Relaxed surfaces of MnReO5 (I-4)

Miller indices refer to the conventional cell with roughly a = 9.4 Å, c = 8.7 Å. A slab's termination, or an adsorbate's site, needn't be the most stable one. Unless it was free, the lattice is the bulk crystal's, which may come from another functional.

A (101) slab (16 Mn, 80 O and 16 Re atoms), relaxed in r2SCAN with the first 46 atoms held:
112
Lattice="7.979 0 0 3.2665 15.2869 0 0 0 28.4865" pbc="T T F"
O 2.484 2.658 11.839
O 8.107 10.301 11.839
O 1.792 7.389 12.081
O 7.415 15.032 12.081
O 3.365 4.86 12.382
O 8.987 12.504 12.382
Re 7.108 2.093 12.508
Re 4.752 9.737 12.508
O 5.485 2.693 12.621
O 3.129 10.337 12.621
O 7.082 0.464 12.962
Mn 1.923 3.954 13.049
O 4.725 8.107 12.962
Mn 7.545 11.597 13.049
O 8.194 2.991 13.548
O 5.838 10.634 13.548
O 6.243 5.463 13.659
Re 9.235 7.238 13.74
O 3.887 13.106 13.659
Re 6.878 14.881 13.74
O 2.061 0.249 13.913
O 7.684 7.892 13.913
O 1.249 5.532 14.143
O 6.872 13.176 14.143
O 4.665 0.441 14.828
O 2.739 3.078 14.84
O 2.308 8.085 14.828
O 8.361 10.721 14.84
Re 5.748 5.341 15.272
Re 3.392 12.984 15.272
O 4.131 5.984 15.457
O 9.754 13.628 15.457
O 5.82 3.666 15.719
O 3.464 11.309 15.719
O 7.347 0.984 16.119
O 4.991 8.628 16.119
O 6.811 6.269 16.311
O 4.455 13.912 16.311
Re 2.239 2.851 16.485
Mn 3.53 7.601 16.531
Re 7.861 10.495 16.485
Mn 9.153 15.245 16.531
O 8.589 3.468 16.689
O 6.233 11.112 16.689
O 2.236 1.157 16.925
O 7.859 8.8 16.925
O 3.961 1.374 7.277
O 9.586 9.016 7.279
O 5.977 6.36 8.399
O 3.626 14.007 8.404
Re 3.417 1.192 8.866
Re 9.04 8.833 8.867
O 1.794 1.854 9.017
O 7.418 9.497 9.017
O 9.089 7.149 9.274
O 6.735 14.795 9.274
O 2.638 4.416 9.702
O 8.262 12.059 9.702
O 4.472 2.081 9.94
O 2.115 9.721 9.942
Re 5.486 6.273 10.022
Re 3.133 13.917 10.026
Mn 1.25 3.351 10.213
O 3.842 6.905 10.191
Mn 6.873 10.995 10.213
O 9.468 14.548 10.194
O 5.509 4.593 10.553
O 3.154 12.235 10.553
Mn 2.184 5.919 10.7
Mn 7.808 13.563 10.7
O 7.681 2.264 10.857
O 6.578 7.194 10.94
O 5.325 9.908 10.857
O 4.224 14.835 10.948
O 8.795 4.815 11.249
O 6.44 12.459 11.248
Mn 4.02 3.518 11.291
Mn 9.643 11.161 11.291
Mn 6.891 2.464 17.157
Mn 4.534 10.108 17.156
O 2.053 6.442 17.275
O 7.676 14.086 17.276
O 3.313 3.699 17.48
O 8.936 11.342 17.48
Mn 0.736 0.044 17.692
O 5.512 1.362 17.691
Mn 6.358 7.688 17.692
O 3.155 9.006 17.691
O 4.838 6.847 18.276
O 10.461 14.49 18.276
O 6.443 3.898 18.471
O 4.088 11.542 18.471
O 8.079 1.411 18.766
O 5.722 9.054 18.766
Re 1.503 6.302 18.934
Re 7.126 13.946 18.935
O 7.885 6.967 19.051
O 5.53 14.611 19.051
Mn 6.601 0.544 19.402
O 1.417 4.677 19.384
Mn 4.244 8.188 19.401
O 7.04 12.321 19.384
O 2.63 7.16 19.971
O 8.254 14.803 19.972
Re 5.942 3.716 20.154
Re 3.586 11.36 20.153
O 9.954 11.854 20.35
O 4.33 4.208 20.35
O 6.108 2.011 20.607
O 3.75 9.655 20.607
O 6.906 4.691 21.153
O 4.551 12.334 21.153

A (110) slab (8 Mn, 40 O and 8 Re atoms), relaxed in r2SCAN:
56
Lattice="7.979 0 0 -3.2903 7.269 0 0 0 31.4434" pbc="T T F"
O 0.342 0.997 7.527
O 5.6 0.675 7.688
Re 7.04 0.643 8.576
O 3.995 6.311 9.299
O 0.829 5.705 9.741
O 6.972 1.853 9.87
O -1.798 5.026 10.48
Re -0.14 5.187 11.026
Mn 4.581 6.016 11.13
O 1.053 0.58 11.248
O 0.458 3.658 11.582
Mn -0.359 1.656 11.726
O 3.161 6.913 11.857
O -0.095 6.371 12.318
O 5.918 2.544 12.378
O 5.02 5.74 12.905
Mn 1.709 0.293 12.973
O 3.209 1.849 13.012
O 0.198 1.204 13.445
Re 4.815 2.049 13.64
Mn 3.569 6.601 13.628
O 2.346 4.869 13.99
O 5.371 0.524 14.301
O -0.257 4.156 14.588
O 4.752 3.225 14.855
O -1.117 7.028 14.882
Re 1.292 4.313 15.25
O 4.18 6.412 15.549
O 1.833 2.779 15.894
Re -2.179 6.552 16.193
O 6.673 1.987 16.589
O 1.288 5.477 16.562
O -1.683 5.076 16.856
O 3.956 1.437 17.142
O 1.183 0.472 17.454
Re 5.575 1.558 17.803
Mn 2.257 2.3 17.815
O 3.419 4.273 17.998
O 6.055 0.013 18.432
O 0.875 3.268 18.538
Mn 1.966 5.273 18.471
O 5.572 2.767 19.066
O 0.268 6.137 19.126
O 2.71 2.058 19.586
Mn 4.06 3.951 19.717
O -2.431 5.522 19.861
O 2.498 4.794 20.195
Mn 1.306 2.981 20.313
Re -0.792 5.608 20.418
O -0.255 4.031 20.963
O 4.507 3.443 21.574
O -0.719 6.704 21.703
O 1.817 2.569 22.145
Re 3.377 3.006 22.867
O 4 1.707 23.755
O 3.171 4.319 23.917

A (211) slab (24 Mn, 120 O and 24 Re atoms), relaxed in r2SCAN with the first 100 atoms held:
168
Lattice="14.605 0 0 6.9075 14.0231 0 0 0 30.396" pbc="T T F"
O 11.809 1.215 11.833
O 7.961 8.227 11.833
O 5.047 6.938 12.19
O 15.803 13.949 12.19
O 6.803 2.063 12.309
O 17.559 9.074 12.309
O 16.973 6.281 12.449
O 13.124 13.292 12.449
O 4.566 4.568 12.465
O 15.322 11.58 12.465
Re 13.263 6.955 12.768
Re 9.414 13.967 12.768
O 3.671 1.152 12.978
O 1.814 3.557 13.006
O 14.427 8.164 12.978
O 12.57 10.568 13.006
O 13.853 5.433 13.399
O 10.005 12.444 13.399
Re 12.115 1.417 13.485
Re 8.266 8.428 13.485
O 1.038 0.357 13.631
Mn 4.303 6.026 13.591
O 11.794 7.368 13.631
Mn 15.059 13.037 13.591
O 13.274 2.707 13.74
O 9.425 9.718 13.74
Re 7.099 2.241 14.024
Re 17.856 9.253 14.024
O 11.054 4.671 14.096
O 8.921 6.937 14.084
O 7.205 11.683 14.096
O 19.677 13.949 14.084
O 10.642 1.853 14.322
O 8.289 3.464 14.339
O 6.793 8.864 14.322
O 19.046 10.475 14.339
O 7.673 0.699 14.628
O 3.825 7.711 14.628
Re 2.082 3.717 14.73
Re 12.838 10.729 14.73
O 5.676 2.694 14.818
O 16.432 9.706 14.818
Mn 13.125 4.343 14.94
O 6.002 5.729 14.881
Mn 9.277 11.355 14.94
O 16.758 12.741 14.881
O 3.267 4.981 14.98
Mn 10.759 6.274 14.984
O 14.023 11.993 14.98
Mn 6.91 13.286 14.984
Mn 10.209 3.58 15.302
Mn 6.36 10.592 15.302
O 2.643 2.258 15.376
O 13.399 9.269 15.376
O 15.187 4.093 15.515
O 11.338 11.105 15.515
O 4.889 0.098 15.643
O 15.645 7.109 15.643
O 12.731 5.82 16.001
O 8.882 12.832 16.001
O 14.487 0.945 16.119
O 10.638 7.957 16.119
O 12.25 3.451 16.276
O 10.052 5.163 16.259
O 8.401 10.462 16.276
O 6.203 12.175 16.259
Re 6.342 5.838 16.578
Re 17.099 12.849 16.578
O 11.356 0.035 16.788
O 9.498 2.439 16.816
O 7.507 7.046 16.788
O 5.649 9.451 16.816
O 6.933 4.315 17.21
O 17.689 11.327 17.21
Re 5.195 0.299 17.296
Re 15.951 7.311 17.296
Mn 11.987 4.908 17.402
O 4.874 6.251 17.442
Mn 8.138 11.92 17.402
O 15.63 13.262 17.442
O 6.353 1.589 17.551
O 17.109 8.601 17.551
Re 14.784 1.124 17.834
Re 10.935 8.135 17.834
O 4.133 3.554 17.906
O 16.605 5.82 17.895
O 14.889 10.565 17.906
O 12.757 12.831 17.895
O 3.721 0.735 18.133
O 1.369 2.346 18.15
O 14.478 7.747 18.133
O 12.125 9.358 18.15
O 11.509 6.593 18.438
O 7.66 13.605 18.438
Re 9.766 2.6 18.541
Re 5.918 9.611 18.541
O 13.36 1.577 18.629
O 9.511 8.588 18.629
O 10.952 3.864 18.79
O 7.103 10.875 18.79
O 9.186 0.856 7.345
O 5.337 7.867 7.345
O 4.159 2.468 8.013
O 14.915 9.479 8.013
Re 9.395 1.057 9.013
Re 5.547 8.068 9.013
O 10.461 2.35 9.257
O 6.612 9.361 9.257
Re 4.419 2.594 9.675
O 6.205 6.575 9.71
Re 15.175 9.606 9.675
O 16.961 13.587 9.71
O 7.836 1.416 9.771
O 18.593 8.427 9.771
O 5.592 3.86 9.981
O 16.348 10.872 9.982
O 5.03 1.078 10.25
O 15.786 8.089 10.25
O 3.336 5.765 10.291
O 14.093 12.776 10.291
O 2.917 3.033 10.476
O 13.674 10.045 10.476
Mn 6.855 0.392 11.145
Mn 5.352 5.501 11.084
O 12.951 6.806 11.102
Mn 17.612 7.403 11.145
Mn 16.108 12.513 11.084
O 9.102 13.817 11.102
Mn 2.605 4.675 11.563
Mn 13.361 11.686 11.563
Mn 6.211 3.222 18.748
Mn 16.967 10.233 18.748
Mn 3.848 5.155 18.812
Mn 14.604 12.167 18.812
Mn 3.294 2.466 19.135
Mn 14.05 9.477 19.135
O 10.31 1.145 19.207
O 6.461 8.157 19.207
O 8.278 3.014 19.317
O 19.034 10.026 19.317
O 5.834 4.709 19.774
O 16.591 11.72 19.775
O 3.674 6.802 19.902
O 14.432 13.813 19.903
O 5.367 2.34 20.101
O 3.156 4.053 20.11
O 16.123 9.35 20.101
O 13.913 11.064 20.111
O 2.572 1.388 20.616
O 13.33 8.399 20.616
Mn 5.063 3.821 21.183
Mn 15.821 10.831 21.183
Re 3.726 6.821 21.67
Re 14.487 13.832 21.672
O 8.219 1.288 22.201
O 4.754 5.48 22.202
O 4.363 8.302 22.201
O 15.513 12.49 22.202
Re 2.729 1.837 22.328
O 16.766 6.65 22.3
Re 13.489 8.842 22.329
O 12.923 13.662 22.304
O 4.242 2.729 22.575
O 15 9.738 22.575
O 1.415 2.804 22.783
O 12.173 9.805 22.789
O 2.711 0.443 23.286
O 13.476 7.446 23.282

A (112) slab (16 Mn, 80 O and 16 Re atoms), relaxed in r2SCAN with the first 70 atoms held:
112
Lattice="7.979 0 0 -0.0238 13.4565 0 0 0 32.2832" pbc="T T F"
Re 3.612 3.845 11.582
O 4.665 5.107 12.137
O 4.817 12.368 12.089
O 0.61 8.655 12.336
O 0.621 2.244 12.355
Re 2.239 8.016 12.449
Mn 4.279 0.628 12.537
O 3.605 2.536 12.748
O 7.817 12.771 12.759
O 3.318 9.235 12.907
Re 1.462 12.19 12.946
O 7.347 6.199 13.014
Mn 6.892 7.987 13.214
O 2.571 0.017 13.433
O 2.236 6.734 13.642
O 6.487 3.558 13.689
O 6.481 9.921 13.686
Re 0.125 2.904 13.833
Mn 5.886 5.492 13.865
O 1.435 10.972 14.12
O 5.514 7.281 14.196
O 1.189 4.215 14.305
O 5.095 0.708 14.529
Mn 0.716 6.124 14.829
O 0.198 1.644 15.022
O 4.386 4.824 15.051
O 4.393 11.235 15.058
O 0.074 7.839 15.153
Re 5.944 10.577 15.217
O 7.173 5.644 15.723
O 6.997 11.84 15.772
O 2.967 1.931 15.97
O 2.953 8.977 15.99
Re 4.595 1.292 16.084
Mn 6.611 7.36 16.171
O 2.195 6.047 16.394
O 5.938 9.269 16.383
O 5.674 2.511 16.542
Re 3.818 5.466 16.58
O 1.701 12.931 16.649
Mn 1.269 1.263 16.849
O 4.904 6.749 17.068
O 4.592 0.01 17.276
O 0.858 3.197 17.32
O 0.841 10.291 17.323
Re 2.457 9.637 17.467
Mn 0.239 12.224 17.5
O 7.871 0.557 17.83
O 3.791 4.248 17.754
O 3.521 10.947 17.94
O 7.427 7.441 18.163
Mn 3.048 12.856 18.463
O 6.75 4.511 18.693
O 2.53 8.376 18.657
O 6.719 11.557 18.685
O 2.431 1.115 18.787
Re 0.321 3.853 18.851
O 1.374 5.116 19.406
O 1.526 12.376 19.358
O 5.309 2.253 19.624
O 5.299 8.663 19.604
Re 6.927 8.024 19.718
Mn 0.989 0.636 19.806
O 0.315 2.545 20.017
O 4.527 12.779 20.028
O 0.027 9.243 20.176
Re 6.15 12.198 20.215
O 4.057 6.207 20.283
Mn 3.601 7.995 20.483
O 7.26 0.025 20.702
O 0.287 0.521 7.291
O 6.124 1.861 8.597
Re 7.783 1.254 8.742
O 6.303 9.079 8.693
O 0.872 2.533 9.063
O 4.949 12.926 9.365
Mn 4.585 1.256 9.645
O 7.846 0.061 10.041
O 4.13 3.16 10.048
O 4.14 10.333 9.999
Re 5.766 9.68 10.178
Mn 3.573 12.208 10.329
O 3.156 0.534 10.551
O 6.82 10.984 10.685
O 2.742 7.416 10.938
Mn 6.364 12.866 11.21
O 5.834 8.403 11.341
O 2.061 4.492 11.424
O 2.035 11.553 11.412
O 5.708 1.124 11.508
O 3.175 3.582 20.926
O 6.93 6.744 20.911
O 3.166 9.885 20.972
Re 4.795 2.916 21.103
Mn 2.603 5.482 21.11
O 6.133 10.978 21.38
O 2.219 7.274 21.469
O 5.882 4.204 21.641
Mn 5.421 6.099 22.119
O 4.764 1.665 22.25
O 1.107 4.817 22.288
O 4.789 7.816 22.421
Re 2.687 10.52 22.548
O 1.111 11.147 22.475
O 3.881 5.64 23.01
O 3.724 11.784 22.997
Mn 3.292 7.352 23.359
O 6.946 6.058 23.682
O 2.769 9.208 23.736
Re 0.576 5.434 23.835
O 1.69 6.689 24.356
O 0.56 4.179 24.968

A (001) slab (24 Mn, 120 O and 24 Re atoms), relaxed in r2SCAN:
168
Lattice="13.4565 0 0 0.0282 13.4102 0 0 0 25.5026" pbc="T T F"
O 10.322 0.017 7.414
Mn 12.219 0.629 7.401
O 0.554 1.075 7.368
O 7.321 1.667 7.425
O 4.456 2.466 7.43
O 11.615 2.5 7.363
O 2.286 4.239 7.43
O 8.584 4.205 7.363
O 12.878 5.038 7.425
O 6.189 5.63 7.368
Mn 7.98 6.077 7.401
O 3.609 6.722 7.413
O 9.876 6.688 7.414
Mn 5.505 7.333 7.401
O 7.296 7.78 7.368
O 0.607 8.373 7.425
O 4.901 9.205 7.364
O 11.198 9.171 7.43
O 1.869 10.91 7.364
O 9.029 10.944 7.43
O 6.164 11.742 7.425
O 12.931 12.335 7.368
Mn 1.265 12.782 7.401
O 3.162 13.393 7.413
Re 3.818 1.253 8.419
Re 7.97 2.9 8.394
Re 12.229 3.805 8.394
Re 2.925 5.452 8.419
Re 10.56 7.958 8.419
Re 1.256 9.605 8.394
Re 5.515 10.51 8.394
Re 9.667 12.157 8.419
O 9.227 2.216 9.306
O 10.972 4.489 9.306
O 2.513 8.921 9.306
O 4.258 11.194 9.306
O 5.087 0.681 9.449
O 2.535 1.91 9.413
O 4.207 4.795 9.413
O 1.655 6.024 9.449
O 11.83 7.386 9.449
O 9.278 8.614 9.413
O 10.949 11.501 9.413
O 8.397 12.729 9.449
O 0.012 3.139 9.457
O 6.73 3.566 9.457
O 6.755 9.844 9.458
O 13.472 10.272 9.458
O 12.353 0.516 9.562
Mn 0.622 1.254 9.646
Mn 6.12 5.451 9.646
O 7.845 6.189 9.562
O 5.639 7.221 9.562
Mn 7.365 7.958 9.646
Mn 12.862 12.157 9.646
O 1.131 12.894 9.562
Mn 5.484 0.603 11.574
Mn 1.258 6.102 11.574
Mn 12.227 7.308 11.574
Mn 8 12.807 11.574
O 3.551 0.007 11.744
O 7.271 1.088 11.655
O 0.713 1.621 11.744
O 6.029 5.084 11.744
O 12.928 5.617 11.655
O 3.191 6.698 11.744
O 10.294 6.712 11.743
O 0.557 7.793 11.655
O 7.456 8.326 11.744
O 12.771 11.79 11.744
O 6.213 12.322 11.655
O 9.933 13.403 11.743
O 4.816 2.507 11.778
O 11.211 2.497 11.751
O 1.926 4.198 11.778
O 8.988 4.209 11.751
O 4.497 9.202 11.751
O 11.559 9.213 11.777
O 2.273 10.914 11.751
O 8.669 10.903 11.777
Re 10.561 1.28 12.73
Re 9.638 5.425 12.73
Re 3.847 7.986 12.731
Re 2.924 12.13 12.731
Re 1.289 2.899 12.767
Re 5.454 3.806 12.767
Re 8.031 9.604 12.766
Re 12.196 10.511 12.766
O 9.259 1.917 13.715
O 2.507 2.252 13.745
O 4.236 4.453 13.745
O 10.94 4.788 13.715
O 2.545 8.622 13.715
O 9.249 8.957 13.744
O 10.978 11.158 13.744
O 4.226 11.494 13.715
O 5.633 0.528 13.841
O 11.836 0.703 13.757
O 6.743 3.156 13.756
O 13.456 3.549 13.756
O 8.363 6.002 13.757
O 1.11 6.177 13.841
O 12.375 7.234 13.841
O 5.122 7.408 13.757
O 0.029 9.862 13.756
O 6.742 10.253 13.756
O 1.649 12.707 13.757
O 7.852 12.882 13.841
Mn 7.35 1.235 13.922
Mn 12.849 5.47 13.922
Mn 0.636 7.94 13.922
Mn 6.135 12.175 13.922
Mn 12.193 0.598 15.857
O 0.541 1.09 15.945
O 6.201 5.615 15.945
Mn 8.006 6.107 15.857
Mn 5.48 7.303 15.857
O 7.285 7.795 15.946
O 12.942 12.32 15.946
Mn 1.291 12.812 15.857
O 7.418 1.641 16.048
O 12.781 5.064 16.048
O 0.703 8.347 16.048
O 6.067 11.769 16.048
O 10.294 0.006 16.054
O 11.563 2.506 16.076
O 8.636 4.199 16.076
O 3.581 6.71 16.055
O 9.905 6.699 16.054
O 4.849 9.211 16.077
O 1.921 10.904 16.077
O 3.19 13.405 16.055
O 4.513 2.49 16.216
O 2.23 4.215 16.216
O 11.255 9.195 16.215
O 8.972 10.92 16.215
Re 3.83 1.228 17.123
Re 7.984 2.915 17.075
Re 12.215 3.79 17.075
Re 2.912 5.477 17.123
Re 10.573 7.932 17.123
Re 1.269 9.621 17.075
Re 5.502 10.495 17.075
Re 9.654 12.183 17.123
O 5.064 0.572 18.086
O 12.382 0.556 18.147
Mn 0.648 1.226 18.109
O 9.201 2.283 18.061
O 0.034 3.121 18.083
O 6.709 3.584 18.083
O 10.998 4.422 18.061
Mn 6.094 5.479 18.109
O 1.679 6.133 18.086
O 7.816 6.149 18.147
O 5.669 7.261 18.148
O 11.807 7.277 18.086
Mn 7.391 7.93 18.109
O 2.486 8.988 18.062
O 6.777 9.825 18.083
O 13.45 10.29 18.083
O 4.285 11.127 18.062
Mn 12.836 12.185 18.109
O 8.42 12.838 18.086
O 1.102 12.855 18.148
O 2.522 1.831 18.157
O 4.22 4.875 18.157
O 9.265 8.535 18.157
O 10.962 11.58 18.157
